Relaxed structures: amorphous Si78H22 at 2.140 g/cm³

A learned potential made each cell by melting and quenching, and DFT then relaxed it at 0 K.

A cell of the glass, at a fixed density (H26Si92), relaxed in r2SCAN+rVV10:
118
Lattice="12.652 0 0 0 12.652 0 0 0 12.652" pbc="T T T"
Si 5.194 4.402 0.347
Si 7.703 10.331 0.355
Si 11.318 9.66 0.598
Si 4.697 6.673 0.674
Si 12.277 2.304 0.761
Si 8.908 3.326 1.198
H 7.263 6.103 1.226
Si 3.466 0.629 1.289
Si 10.086 5.42 1.275
Si 2.489 7.162 1.266
Si 1.903 2.329 1.53
H 4.662 10.182 1.5
Si 2.251 11.3 1.506
Si 5.753 1.183 1.706
H 5.512 7.328 1.729
Si 9.496 10.43 1.837
H 8.374 8.094 1.915
Si 9.781 0.093 2.027
Si 6.578 3.353 1.97
Si 6.065 10.248 2.002
Si 8.345 6.621 2.108
Si 2.27 9.152 2.418
Si 12.619 9.481 2.485
Si 10.893 2.79 2.645
Si 11.916 4.869 2.573
Si 1.4 5.656 2.598
H 6.306 9.044 2.842
Si 0.542 11.673 3.105
Si 6.331 12.202 3.264
Si 11.547 0.628 3.478
Si 2.131 3.641 3.467
H 4.445 6.928 3.672
Si 9.453 9.305 3.938
Si 8.318 0.492 3.967
Si 6.414 4.107 4.129
Si 11.557 8.266 4.134
H 8.173 8.588 4.147
H 3.302 12.442 4.066
Si 8.181 5.659 4.225
Si 12.572 6.244 4.298
H 4.254 10.247 4.278
Si 9.666 3.771 4.518
Si 3.033 9.442 4.588
Si 4.161 3.963 4.726
Si 4.613 12.635 4.758
Si 7.811 2.493 5.094
Si 4.212 7.47 5.05
Si 1.261 10.895 5.237
Si 10.215 0.007 5.297
Si 0.737 3.239 5.385
H 6.538 9.586 5.488
Si 4.341 1.988 5.884
Si 10.097 10.459 5.884
H 4.723 11.682 5.886
Si 12.226 9.475 6.006
Si 1.119 5.415 6.088
Si 6.096 8.296 6.1
Si 3.455 5.626 6.226
Si 7.987 6.852 6.191
Si 11.187 3.359 6.293
H 9.183 7.724 6.439
Si 2.158 1.857 6.616
H 9.149 10.31 7.032
Si 1.441 12.374 7.059
Si 10.764 1.251 7.171
Si 7.685 2.861 7.45
H 4.369 11.507 7.696
Si 5.568 2.009 7.836
Si 8.356 5.156 7.789
Si 0.481 8.409 7.877
Si 0.08 6.138 7.989
Si 10.72 4.854 8.111
Si 4.992 8.745 8.104
H 8.194 12.626 8.176
H 5.765 0.613 8.33
Si 3.033 11.364 8.314
Si 12.318 0.127 8.503
Si 1.768 3.032 8.542
Si 3.985 5.391 8.536
Si 8.946 1.211 8.562
Si 2.641 9.068 8.551
H 5.596 9.952 8.741
H 10.324 8.248 8.813
Si 1.793 5.229 9.264
Si 4.664 3.328 9.458
Si 5.342 6.98 9.479
Si 11.52 8.865 9.473
Si 7.53 6.336 9.614
H 8.33 7.596 9.624
Si 11.186 11.119 9.708
H 9.714 11.358 9.656
Si 0.504 1.831 9.973
H 7.158 11.434 10.129
Si 10.385 4.375 10.432
Si 3.365 11.565 10.551
Si 2.853 2.366 10.695
H 4.457 10.562 10.707
Si 9.295 0.999 10.919
H 7.609 5.648 10.921
Si 2.5 8.725 10.911
Si 6.326 3.351 11.205
Si 12.291 3.475 11.419
Si 4.678 8.016 11.445
Si 7.607 12.082 11.4
Si 8.653 3.146 11.479
Si 1.384 5.018 11.51
H 5.652 9.132 11.596
Si 3.99 0.693 11.69
Si 11.67 7.997 11.666
Si 10.205 6.266 11.799
H 8.912 6.996 11.777
Si 12.051 11.353 11.842
Si 1.67 10.776 11.906
Si 6.179 1.131 12.043
Si 1.157 7.228 12.006
H 7.812 9.056 12.236
Si 10.951 0.592 12.596
Si 2.935 3.724 12.611

A cell of the glass, at a fixed density (H26Si92), relaxed in r2SCAN+rVV10:
118
Lattice="12.652 0 0 0 12.652 0 0 0 12.652" pbc="T T T"
Si 6.448 5.641 0.066
Si 3.751 11.878 0.135
H 6.052 0.654 0.303
Si 9.086 0.855 0.329
Si 5 3.843 0.275
Si 8.639 4.86 0.466
H 5.1 11.437 0.599
Si 10.301 6.554 0.658
Si 2.805 4.322 0.829
Si 2.413 10.112 0.934
Si 3.525 8.029 1.102
Si 1.832 6.417 1.207
H 5.556 2.929 1.313
Si 0.505 0.945 1.542
Si 9.939 11.684 1.513
H 3.45 1.99 1.614
Si 8.685 2.738 1.564
Si 2.805 0.665 1.739
Si 12.312 3.088 1.82
Si 6.863 9.491 2.144
H 7.368 2.507 2.214
H 2.28 10.559 2.359
H 4.05 7.942 2.497
H 5.434 9.781 2.459
H 11.399 9.902 2.475
H 1.414 6.389 2.644
Si 9.884 7.174 2.802
Si 11.475 0.121 2.921
Si 8.205 11.188 2.93
Si 10.459 2.295 3.003
H 3.036 0.16 3.109
Si 3.03 4.025 3.154
H 6.752 6.408 3.185
H 7.469 12.461 3.204
Si 7.632 7.613 3.296
H 1.418 8.772 3.33
H 4.873 1.331 3.509
Si 11.014 9.037 3.636
H 4.221 11.424 3.646
H 3.346 5.386 3.708
Si 0.939 3.329 3.853
H 5.988 3.359 3.933
Si 4.671 2.689 4.075
H 7.942 3.609 4.205
Si 10.395 5.603 4.372
H 3.75 8.434 4.504
Si 0.505 8.688 4.504
Si 9.379 3.568 4.586
Si 9.243 10.233 4.754
Si 12.341 12.285 5.031
H 5.859 5.015 5.054
Si 12.495 4.978 5.11
Si 4.452 11.386 5.112
Si 1.107 1.41 5.413
Si 8.031 8.381 5.489
H 7.754 11.806 5.571
Si 4.164 9.139 5.76
H 7.216 2.901 5.886
Si 6.399 12.331 5.886
Si 0.777 6.914 5.973
Si 0.742 10.38 6.075
Si 9.603 6.825 6.199
Si 10.495 11.541 6.156
Si 3.087 0.233 6.408
Si 4.158 2.318 6.36
Si 6.164 5.574 6.39
Si 6.386 1.907 6.594
H 3.746 6.483 6.579
Si 6.011 7.909 6.552
Si 9.648 3.422 6.884
H 9.799 0.156 7.123
Si 2.352 9.091 7.221
Si 11.798 4.278 7.256
Si 8.293 5.273 7.313
Si 2.495 6.058 7.274
Si 11.56 7.528 7.257
Si 0.703 2.556 7.369
H 5.271 4.942 7.41
Si 11.406 9.911 7.478
Si 2.727 3.692 7.614
Si 9.393 1.438 8.042
Si 6.084 11.773 8.125
Si 7.189 1.142 8.586
Si 3.804 12.044 8.688
Si 9.401 9.652 8.842
Si 0.35 0.88 8.948
Si 6.205 7.841 8.868
Si 7.097 9.963 9.104
Si 11.474 6.153 9.188
Si 12.231 11.217 9.184
Si 3.047 9.872 9.334
Si 7.858 6.207 9.409
Si 11.011 1.943 9.605
Si 2.647 6.403 9.633
Si 3.065 4.093 9.921
Si 9.66 7.583 9.925
Si 4.285 7.986 10.097
Si 0.919 9.628 10.279
Si 10.713 4.133 10.428
Si 0.536 7.226 10.37
Si 6.982 2.39 10.487
Si 10.086 11.138 10.567
Si 3.74 0.529 10.779
Si 8.296 4.341 10.823
Si 1.525 1.143 10.923
Si 4.741 2.74 10.882
Si 7.586 10.996 11.124
Si 10.65 0.599 11.381
Si 1.607 3.342 11.642
Si 7.108 0.508 11.914
Si 9.314 8.239 12.144
Si 5.325 7.718 12.207
Si 0.073 12.594 12.213
Si 12.211 4.215 12.291
Si 0.396 10.289 12.432
Si 12.564 6.5 12.537
Si 7.173 9.175 12.53
Si 10.699 10.085 12.574

A cell of the glass, at a fixed density (H26Si92), relaxed in r2SCAN+rVV10:
118
Lattice="12.652 0 0 0 12.652 0 0 0 12.652" pbc="T T T"
H 4.148 4.385 0.032
Si 7.19 12.313 0.088
Si 4.979 0.388 0.22
H 6.439 4.127 0.235
Si 11.946 0.091 0.329
Si 9.435 2.815 0.417
H 4.067 6.523 0.542
H 1.409 4.091 0.706
Si 11.983 10.449 0.724
Si 1.357 1.021 0.851
Si 3.944 11.238 1.077
Si 10.033 9.432 1.264
Si 10.734 1.447 1.728
Si 6.335 3.749 1.674
Si 1.327 3.119 1.832
H 2.282 5.539 1.811
Si 1.295 9.923 1.815
Si 3.491 6.384 1.897
Si 5.035 1.787 2.048
Si 8.71 6.217 2.125
Si 6.448 8.733 2.2
Si 8.574 3.932 2.288
Si 2.144 12.049 2.32
Si 7.625 12.258 2.369
Si 8.288 10.102 2.635
Si 10.359 7.725 2.808
Si 2.834 8.396 2.825
Si 4.592 9.893 2.784
Si 11.976 2.94 2.974
Si 5.235 5.313 2.984
Si 3.192 2.643 3.205
H 0.835 6.838 3.156
Si 9.306 0.754 3.366
Si 6.856 6.86 3.438
Si 5.945 0.43 3.696
Si 12.179 6.839 3.867
Si 2.307 0.73 4.22
H 1.611 4.43 4.205
H 0.624 9.908 4.186
Si 8.62 2.775 4.331
Si 11.356 4.79 4.37
Si 9.185 8.92 4.432
Si 0.273 1.705 4.732
Si 4.506 3.952 4.684
Si 4.998 11.176 4.657
H 10.956 11.133 4.833
Si 6.427 2.34 4.963
Si 2.969 7.978 5.12
Si 0.656 3.928 5.246
Si 9.966 12.18 5.207
Si 7.396 7.916 5.439
Si 1.099 9.405 5.52
H 10.05 9.516 5.466
H 4.173 8.757 5.553
Si 3.451 12.307 5.932
Si 3.512 5.791 5.999
Si 12.308 7.721 6.047
Si 6.387 9.995 6.148
Si 11.337 1.052 6.262
H 6.694 3.894 6.394
Si 9.807 2.846 6.461
Si 10.268 5.107 6.453
Si 8.057 11.673 6.584
H 10.989 7.979 6.68
Si 6.923 1.159 6.876
H 0.418 6.785 6.91
Si 1.746 11.101 6.894
Si 1.831 4.619 7.013
Si 8.363 6.482 6.994
Si 4.648 1.088 7.373
H 11.33 5.449 7.443
Si 6.736 4.912 7.491
Si 0.168 12.61 7.714
Si 3.132 2.867 7.821
Si 4.743 5.888 7.997
Si 5.127 9.748 8.183
Si 8.522 2.202 8.276
Si 2.769 9.802 8.549
Si 1.432 1.61 8.741
Si 8.434 11.379 8.898
Si 1.517 5.576 9.079
Si 8.06 7.437 9.124
Si 5.719 7.699 9.062
Si 1.665 7.882 9.349
H 11.47 3.373 9.437
Si 7.414 3.876 9.416
Si 3.524 4.462 9.489
H 0.241 8.33 9.473
H 11.481 10.245 9.482
Si 5.013 0.58 9.597
Si 6.181 11.237 9.614
Si 12.37 11.43 9.661
Si 9.223 0.682 9.898
H 0.306 5.185 9.85
Si 2.782 0.365 10.119
Si 12.453 2.505 10.148
Si 8.844 9.425 10.156
H 10.021 5.365 10.436
Si 1.903 10.949 10.428
Si 8.547 5.606 10.538
Si 6.066 2.461 10.67
Si 11.371 0.53 10.781
Si 4.904 7.289 11.205
H 0.332 3.23 11.336
H 5.232 5.835 11.333
Si 4.128 3.484 11.504
Si 2.635 7.79 11.474
Si 7.09 10.279 11.529
H 11.251 7.658 11.638
Si 7.991 1.548 11.689
Si 9.933 8.315 11.902
Si 3.085 1.469 12.035
H 12.191 9.896 11.998
H 10.328 3.7 12.259
H 1.908 6.757 12.276
Si 2.513 9.924 12.428
Si 8.251 6.797 12.519
Si 6.432 8.313 12.592

A cell of the glass, at a fixed density (H26Si92), relaxed in r2SCAN+rVV10:
118
Lattice="12.652 0 0 0 12.652 0 0 0 12.652" pbc="T T T"
Si 6.334 10.322 0.119
Si 9.477 0.833 0.486
Si 6.934 4.821 0.543
Si 9.298 4.961 0.483
Si 2.78 4.383 0.57
Si 5.756 6.807 1.012
Si 1.537 10.488 0.994
Si 8.465 9.787 1.11
Si 12.415 2.377 1.166
Si 6.132 2.737 1.305
Si 3.491 6.482 1.265
Si 3.534 0.592 1.445
Si 10.171 2.907 1.401
Si 0.664 4.492 1.362
Si 11.858 10.577 1.421
Si 5.086 11.336 1.819
Si 3.915 2.91 1.939
Si 11.489 8.291 1.93
Si 2.506 8.566 1.908
Si 8.919 11.889 2.026
Si 9.734 6.693 2.093
H 3.404 6.11 2.73
Si 1.958 12.143 2.711
Si 0.071 0.907 2.97
Si 8.143 8.206 2.979
Si 11.018 11.979 3.071
Si 6.898 12.174 3.071
Si 5.832 7.675 3.169
Si 0.749 7.811 3.169
Si 4.225 9.554 3.172
Si 6.621 1.761 3.379
Si 0.516 5.527 3.395
Si 10.363 3.317 3.741
Si 10.899 5.571 3.753
Si 3.683 3.714 4.137
Si 8.184 3.076 4.443
Si 5.032 5.764 4.519
Si 2.952 11.06 4.626
H 6.207 9.637 4.698
Si 12.33 2.292 4.762
Si 1.415 3.969 4.861
Si 12.413 8.927 4.907
Si 4.911 1.923 5.022
Si 10.987 10.803 5.033
Si 6.882 10.932 4.987
Si 8.86 8.247 5.286
Si 10.93 7.173 5.435
Si 6.799 4.661 5.544
H 4.341 6.434 5.669
H 2.085 6.715 5.899
H 7.716 7.499 5.89
Si 8.897 10.443 5.959
Si 3.95 0.038 6.118
Si 1.366 10.159 6.084
H 1.459 4.47 6.261
H 9.716 5.454 6.282
H 7.605 5.575 6.392
Si 8.37 2.447 6.62
Si 11.979 1.115 6.789
Si 6.112 2.798 6.802
Si 12.269 11.491 6.836
Si 5.973 11.771 6.924
H 11.073 3.587 7.152
Si 9.741 4.272 7.181
Si 1.713 6.941 7.322
Si 12.003 6.758 7.413
Si 9.768 0.969 7.643
H 9.466 8.462 7.588
H 5.605 10.544 7.708
H 11.6 5.392 7.813
Si 8.228 11.868 7.756
H 1.282 3.286 7.911
Si 2.356 9.107 7.855
H 3.81 9.405 7.949
H 3.582 3.811 8.093
H 5.703 5.365 8.13
H 2.313 5.864 8.164
Si 3.005 0.726 8.259
Si 0.852 1.927 8.347
Si 4.452 2.631 8.402
Si 10.614 8.261 8.53
H 6.872 8.863 8.842
Si 11.597 10.367 8.856
Si 6.77 5.579 9.148
Si 8.773 4.322 9.23
H 0.118 5.255 9.34
Si 9.762 2.188 9.638
H 3.687 8.011 9.629
Si 0.964 9.51 9.692
Si 7.113 7.775 9.84
H 0.642 8.086 10.05
Si 8.031 11.774 10.053
Si 12.08 2.347 10.197
H 2.041 3.612 10.152
Si 3.575 12.15 10.336
Si 9.347 7.56 10.371
Si 12.081 4.654 10.505
Si 5.016 2.888 10.599
Si 10.178 10.946 10.658
Si 9.905 5.386 10.901
Si 8.383 1.154 11.141
Si 5.835 4.93 11.122
Si 3.656 8.392 11.07
Si 5.909 11.923 11.127
Si 2.862 3.153 11.31
H 4.628 5.801 11.296
Si 2.376 10.369 11.326
H 2.876 7.291 11.686
H 1.602 6.286 11.759
Si 5.841 8.274 11.816
Si 2.556 0.93 11.928
Si 6.235 1.483 11.923
Si 0.217 1.051 11.971
Si 9.921 9.042 11.969
H 0.45 8.892 12.145
Si 0.247 5.87 12.218
Si 11.951 7.977 12.393
Si 11.23 12.113 12.369

A cell of the glass, at a fixed density (H26Si93), relaxed in r2SCAN+rVV10:
119
Lattice="12.6972 0 0 0 12.6972 0 0 0 12.6972" pbc="T T T"
H 2.178 8.253 0.013
Si 5.142 9.35 0.347
Si 3.642 1.783 0.669
H 10.903 7.785 0.702
Si 10.158 9.088 0.719
H 0.209 0.713 0.943
Si 7.494 3.209 0.972
Si 7.743 7.12 1.15
Si 3.845 10.958 1.312
H 10.978 0.46 1.373
H 10.408 2.12 1.498
H 1.059 6.932 1.583
Si 10.981 3.484 1.699
Si 4.266 6.127 1.825
Si 5.578 2.338 1.867
H 8.96 6.969 1.987
Si 5.8 7.914 2.083
H 9.712 9.328 2.117
Si 8.316 12.086 2.08
Si 12.402 10.626 2.197
H 7.873 10.665 2.278
Si 10.707 12.299 2.549
Si 2.234 1.716 2.578
Si 2.11 6.685 2.611
Si 2.024 10.551 2.662
Si 8.943 3.886 2.807
Si 0.301 3.05 3.026
Si 4.737 4.145 3.043
Si 6.502 0.556 3.056
H 11.116 6.517 3.276
Si 4.93 11.613 3.427
Si 2.738 12.442 3.765
Si 1.361 4.909 3.923
H 7.802 6.917 3.914
Si 5.813 9.408 3.896
H 9.604 8.251 4.02
Si 2.116 8.552 4.005
Si 12.544 9.167 4.068
Si 2.959 3.253 4.207
Si 7.97 5.494 4.308
Si 10.882 7.553 4.332
Si 10.895 0.842 4.474
Si 9.234 2.413 4.568
H 4.69 8.79 4.68
Si 5.883 4.695 4.923
Si 7.309 1.263 5.061
H 0.611 5.412 5.118
Si 0.138 1.927 5.184
H 7.962 0.025 5.601
Si 1.59 0.035 5.728
Si 0.19 10.838 5.728
Si 7.171 9.688 5.767
Si 10.849 11.891 6.04
Si 3.288 8.048 6.122
Si 5.694 11.579 6.143
Si 3.697 2.586 6.315
Si 6.027 2.77 6.31
Si 9.323 10.225 6.377
Si 8.69 5.439 6.527
Si 4.645 6.018 6.47
Si 10.586 6.776 6.489
Si 9.722 3.313 6.648
H 11.743 5.929 6.902
Si 12.079 3.263 7.06
Si 4.295 9.912 7.309
Si 2.987 0.724 7.507
Si 10.811 8.799 7.514
Si 3.176 4.434 7.609
Si 0.336 9.533 7.613
H 8.674 10.93 7.583
Si 1.607 7.469 7.68
Si 0.902 5.103 7.764
Si 6.668 5.731 7.753
Si 6.919 0.098 7.9
Si 6.428 9.182 7.946
Si 8.932 1.533 8.074
Si 10.736 12.692 8.21
Si 6.499 3.538 8.517
Si 12.15 1.747 8.914
Si 4.924 0.473 8.979
Si 7.511 10.927 9.147
H 0.577 5.06 9.233
Si 1.753 1.573 9.269
Si 6.819 7.371 9.314
Si 3.284 9.969 9.418
H 4.727 5.299 9.569
Si 1.041 10.653 9.628
Si 2.811 7.708 9.731
Si 9.819 11.114 9.745
Si 8.375 2.983 9.827
Si 3.08 3.457 9.785
Si 10.521 8.837 9.768
Si 5.208 2.482 10.192
Si 4.793 6.62 10.277
Si 8.879 7.292 10.4
Si 4.797 11.41 10.538
H 2.479 4.37 10.8
Si 1.602 12.606 10.869
Si 8.976 4.993 11.046
Si 12.486 9.234 11.014
Si 11.139 1.803 11.099
H 12.074 4.651 11.531
Si 1.402 7.649 11.588
Si 7.272 1.919 11.664
Si 6.827 10.51 11.729
Si 10.204 12.342 11.679
H 4.527 8.562 11.931
H 0.929 6.292 11.972
Si 10.867 3.952 12.073
H 4.446 4.215 12.066
Si 8.264 8.63 12.173
Si 3.519 12.409 12.244
Si 0.365 1.276 12.273
Si 4.954 5.578 12.337
H 1.172 2.523 12.406
Si 7.983 12.442 12.469
H 3.245 2.96 12.557
Si 7.238 5.234 12.641
Si 11.658 10.659 12.669

A cell of the glass, at a fixed density (H26Si92), relaxed in r2SCAN+rVV10:
118
Lattice="12.652 0 0 0 12.652 0 0 0 12.652" pbc="T T T"
Si 8.706 11.894 0.213
H 2.288 0.54 0.347
Si 11.404 4.411 0.43
Si 0.368 2.703 0.529
Si 9.12 1.648 0.558
Si 3.626 5.096 0.594
Si 3.519 1.324 0.666
Si 5.399 12.634 0.841
Si 7.706 5.496 0.962
Si 6.822 1.847 1.088
Si 8.237 7.819 1.114
Si 6.177 9.153 1.221
Si 9.368 3.916 1.505
H 0.116 1.644 1.557
Si 0.872 11.172 1.632
Si 1.717 4.286 1.719
Si 10.751 0.327 1.824
Si 0.778 7.672 1.848
Si 3.051 10.08 1.802
Si 5.554 5.257 1.862
H 3.358 1.802 2.063
Si 12.462 5.614 2.121
Si 9.024 11.423 2.432
Si 5.24 7.442 2.498
Si 5.143 10.98 2.474
H 2.461 3.641 2.835
Si 2.935 7.963 2.807
Si 12.452 9.52 2.902
H 5.508 4.357 3.047
Si 9.239 7.505 3.197
Si 6.621 1.982 3.402
Si 10.174 9.627 3.45
Si 1.559 12.51 3.421
H 3.04 0.054 3.474
H 5.189 1.727 3.779
Si 9.746 3.677 3.78
Si 10.815 5.787 3.833
Si 10.857 1.577 3.882
Si 7.769 12.644 3.989
H 1.151 2.898 4.085
Si 7.024 7.472 4.093
Si 0.477 1.628 4.438
H 3.621 4.155 4.519
Si 0.988 10.584 4.606
Si 5.95 11.421 4.696
Si 7.621 3.493 4.842
Si 2.97 7.293 5.03
H 2.181 9.808 4.989
Si 9.669 0.152 5.323
Si 6.503 5.527 5.261
Si 4.158 5.27 5.356
H 12.515 6.929 5.414
Si 6.556 9.324 5.411
H 12.356 3.589 5.553
Si 10.209 10.523 5.602
H 10.125 5.331 5.79
H 0.732 1.36 5.881
H 3.692 10.192 5.93
Si 4.353 8.859 6.043
H 10.608 7.848 6.219
Si 1.009 7.24 6.362
Si 12.368 10.821 6.509
H 3.543 12.486 6.675
Si 8.313 9.847 6.848
Si 4.997 12.199 6.891
Si 7.569 2.512 7.028
Si 12.361 3.82 7.021
H 12.472 12.166 7.139
H 2.747 1.962 7.232
Si 10.394 5.018 7.242
Si 7.036 6.052 7.444
Si 9.128 0.847 7.452
Si 3.59 4.845 7.573
Si 10.384 7.297 7.596
Si 1.305 5.351 7.706
H 12.405 2.54 7.777
Si 0.581 9.07 7.772
Si 5.741 1.498 8.139
Si 8.246 7.887 8.085
H 10.317 1.402 8.159
Si 3.62 2.629 8.246
Si 8.41 4.326 8.166
Si 4.328 8.437 8.27
Si 8.52 11.468 8.494
Si 5.101 6.29 8.635
Si 5.056 10.63 8.704
Si 11.428 8.625 9.131
H 1.206 11.844 9.207
H 11.574 11.786 9.186
Si 2.284 8.8 9.27
Si 10.513 10.775 9.49
Si 0.964 5.085 9.992
Si 6.944 10.568 9.966
H 12.14 1.888 10.229
Si 2.342 3.094 10.184
H 10.172 1.013 10.328
Si 6.865 1.299 10.296
Si 9.257 4.158 10.293
Si 7.597 8.353 10.296
Si 3.533 10.34 10.47
Si 5.977 6.628 10.728
Si 1.123 12.043 10.681
Si 1.934 7.086 10.781
Si 9.101 1.896 10.861
Si 11.356 5.131 10.858
H 2.686 11.764 11.034
Si 0.715 1.687 11.063
Si 11.277 7.432 11.147
Si 7.359 4.905 11.443
Si 6.125 2.967 11.744
Si 6.688 12.041 11.673
Si 10.35 10.658 11.802
Si 3.846 3.194 11.943
Si 3.954 6.99 11.918
Si 9.362 8.496 11.87
Si 0.52 8.241 12.246
Si 0.06 10.588 12.167
Si 4.211 9.244 12.535
